Relaxed point defects in Sc2WAl3 (Cmcm)

Each is one defect in a periodic cell, named by the atoms that it adds and removes. Nearby atoms may have rearranged, and its site needn't be the most stable one. Unless it was free, the lattice is the bulk crystal's, which may come from another functional.

One Sc vacancy (Al24Sc15W8, net moment 6 μB), relaxed in r2SCAN:
47
Lattice="-5.3785 0 8.7417 -5.3785 0 -8.7417 5.3785 -9.2034 0" pbc="T T T"
Al -1.394 -8.354 -6.572
W -5.379 -1.481 -6.567
W -2.765 -6.098 -6.527
Al -4.09 -3.756 -6.544
Sc 0 -6.165 -5.071
Sc -2.697 -1.561 -4.941
Al 0 -9.179 -4.379
Al -2.694 -4.597 -4.363
Sc -2.695 -7.622 -3.801
Sc -5.379 -3.035 -3.772
W 0 -7.706 -2.182
Al -4.082 -5.433 -2.196
Al -1.3 -5.43 -2.191
Al 1.3 -5.43 -2.191
W -2.703 -3.108 -2.17
Al -6.766 -0.819 -2.174
Al -3.991 -0.819 -2.174
Al -1.395 -0.822 -2.189
Sc -2.757 -7.591 -0.551
Sc 2.757 -7.591 -0.551
Sc 0 -3.026 -0.577
Sc -5.379 -3.156 -0.529
Al -5.379 -9.17 -0.025
Al -2.656 -4.606 0.022
Al 2.656 -4.606 0.022
Al -5.379 -0.016 -0.004
Sc 0 -6.185 0.579
Sc -8.077 -1.566 0.574
Sc -2.68 -1.566 0.574
Al -3.984 -8.354 2.17
Al -1.391 -8.409 2.17
Al 1.391 -8.409 2.17
W -2.613 -6.098 2.215
Al -6.702 -3.792 2.197
Al -4.055 -3.792 2.197
Al -1.289 -3.756 2.198
W -5.379 -1.529 2.181
Sc 0 -6.191 3.775
Sc -2.681 -1.561 3.8
Al -2.685 -4.597 4.379
Al -5.379 -0.034 4.352
Sc -2.684 -7.622 4.941
Sc -5.379 -3.046 4.934
W 0 -7.705 6.467
Al -1.296 -5.433 6.546
W -2.675 -3.108 6.571
Al -3.984 -0.822 6.552

One W vacancy (Al24Sc16W7, net moment 5 μB), relaxed in r2SCAN:
47
Lattice="-5.3785 0 8.7417 -5.3785 0 -8.7417 5.3785 -9.2034 0" pbc="T T T"
Al -1.424 -8.415 -6.556
W -2.687 -6.124 -6.556
Al -4.054 -3.778 -6.556
W -5.379 -1.502 -6.556
Sc 0 -6.152 -4.976
Sc -2.745 -1.582 -4.915
Al -2.661 -4.586 -4.395
Al -5.379 -0.006 -4.359
Sc -2.704 -7.638 -3.814
Sc -5.379 -3.049 -3.803
W 0 -7.663 -2.215
Al -4.073 -5.411 -2.191
Al -1.306 -5.411 -2.18
Al 1.306 -5.411 -2.18
W -2.689 -3.098 -2.185
Al -1.379 -0.806 -2.228
Al -6.758 -0.806 -2.143
Al -3.999 -0.806 -2.143
Sc -2.674 -7.638 -0.556
Sc 2.674 -7.638 -0.556
Sc -5.379 -3.039 -0.62
Sc 0 -3.049 -0.568
Al 0 -9.197 0.02
Al -8.04 -4.586 0.024
Al -2.717 -4.586 0.024
Sc -8.123 -1.582 0.544
Sc -2.634 -1.582 0.544
Sc -5.379 -6.152 0.605
Sc 0 -6.222 0.602
Al -3.954 -8.415 2.185
Al -1.367 -8.39 2.185
Al 1.367 -8.39 2.185
W -2.691 -6.124 2.185
Al -6.663 -3.759 2.185
Al -4.094 -3.759 2.185
Al -1.325 -3.778 2.185
Sc 0 -6.222 3.769
Sc -2.634 -1.582 3.827
Al -2.717 -4.586 4.346
Al 0 -9.197 4.351
Sc -2.674 -7.638 4.927
Sc -5.379 -3.039 4.991
Al -3.999 -0.806 6.514
W 0 -7.663 6.586
Al -1.306 -5.411 6.551
W -2.689 -3.098 6.556
Al -5.379 -0.006 8.73

One Al vacancy (Al23Sc16W8, net moment 6.1 μB), relaxed in r2SCAN:
47
Lattice="-5.3785 0 8.7417 -5.3785 0 -8.7417 5.3785 -9.2034 0" pbc="T T T"
Al -1.358 -8.437 -6.634
W -2.666 -6.133 -6.575
Al -4.076 -3.805 -6.551
W -5.379 -1.532 -6.486
Sc 0 -6.177 -4.969
Sc -2.689 -1.574 -4.947
Al 0 -9.174 -4.367
Al -2.679 -4.602 -4.371
Sc -2.689 -7.63 -3.794
Sc -5.379 -3.013 -3.819
W 0 -7.686 -2.179
Al -4.076 -5.399 -2.191
Al -1.298 -5.404 -2.188
Al 1.298 -5.404 -2.188
W -2.666 -3.07 -2.167
Al -6.779 -0.803 -2.184
Al -3.978 -0.803 -2.184
Al -1.358 -0.766 -2.107
Sc -2.661 -7.624 -0.591
Sc 2.661 -7.624 -0.591
Sc -5.379 -3.03 -0.582
Sc 0 -3.016 -0.558
Al -2.689 -4.602 0
Al 2.689 -4.602 0
Al -5.379 0 0
Sc -5.379 -6.187 0.558
Sc 0 -6.173 0.582
Sc -8.039 -1.58 0.591
Sc -2.718 -1.58 0.591
Al -4.021 -8.437 2.107
Al -1.401 -8.4 2.184
Al 1.401 -8.4 2.184
W -2.713 -6.133 2.167
Al -6.676 -3.799 2.188
Al -4.081 -3.799 2.188
Al -1.303 -3.805 2.191
W -5.379 -1.518 2.179
Sc 0 -6.19 3.819
Sc -2.689 -1.574 3.794
Al -2.699 -4.602 4.371
Al -5.379 -0.03 4.367
Sc -2.689 -7.63 4.947
Sc -5.379 -3.026 4.969
W 0 -7.671 6.486
Al -1.303 -5.399 6.551
W -2.713 -3.07 6.575
Al -4.021 -0.766 6.634
